Relaxed structures from a DFT study of gaseous AlMe2(iBu); name: isobutyldimethylaluminium

They can include metastable forms and fragments. An ion may have rearranged or come apart. Learned potentials proposed many of the starting structures.

The neutral form of AlMe2(iBu) (1 Al, 6 C and 15 H atoms, singlet), relaxed in ωB97X-D3(BJ):
22
pbc="F F F"
Al -1.003 0.101 -1.107
C 0.264 0.248 -2.592
H 0.365 1.298 -2.921
H 1.273 -0.126 -2.355
H -0.1 -0.312 -3.472
C -2.795 0.865 -1.286
H -2.842 1.835 -0.758
H -3.568 0.227 -0.824
H -3.086 1.054 -2.332
C 1.254 0.966 1.049
C 0.995 -0.54 0.935
C 1.399 -1.258 2.228
C -0.472 -0.806 0.551
H 1.056 1.488 0.094
H 0.604 1.416 1.819
H 2.299 1.187 1.322
H 1.639 -0.926 0.123
H 1.237 -2.344 2.144
H 0.793 -0.895 3.076
H 2.46 -1.089 2.475
H -1.133 -0.491 1.381
H -0.639 -1.896 0.446

The cation of AlMe2(iBu) (1 Al, 6 C and 15 H atoms, charge +1, doublet), relaxed in ωB97X-D3(BJ):
22
pbc="F F F"
Al -0.78 0.28 -1.175
C 0.375 -0.084 -2.666
H 0.514 0.835 -3.262
H 1.368 -0.46 -2.377
H -0.091 -0.835 -3.326
C -2.409 1.175 -0.692
H -2.534 1.31 0.392
H -3.276 0.603 -1.065
H -2.44 2.17 -1.17
C 0.786 1.014 0.808
C 0.915 -0.519 0.801
C 1.267 -1.031 2.223
C -0.348 -1.229 0.389
H 0.713 1.469 -0.212
H -0.062 1.363 1.415
H 1.703 1.475 1.203
H 1.728 -0.807 0.117
H 1.359 -2.126 2.241
H 0.503 -0.726 2.954
H 2.234 -0.598 2.522
H -1.249 -1.083 1.003
H -0.277 -2.197 -0.124

The anion of AlMe2(iBu) (1 Al, 6 C and 15 H atoms, charge -1, doublet), relaxed in ωB97X-D3(BJ):
22
pbc="F F F"
Al -1.218 -0.488 -1.321
C 0.283 -0.127 -2.618
H 0.908 0.721 -2.268
H 0.953 -0.998 -2.741
H -0.095 0.14 -3.621
C -2.395 1.137 -1.125
H -1.801 2.031 -0.845
H -3.165 0.997 -0.344
H -2.923 1.377 -2.065
C 0.697 1.055 1.056
C 0.866 -0.457 0.87
C 1.468 -1.078 2.141
C -0.455 -1.123 0.447
H 0.356 1.535 0.126
H -0.062 1.265 1.831
H 1.641 1.538 1.366
H 1.599 -0.605 0.053
H 1.628 -2.162 2.011
H 0.78 -0.946 2.996
H 2.438 -0.619 2.412
H -1.208 -0.975 1.249
H -0.297 -2.217 0.389
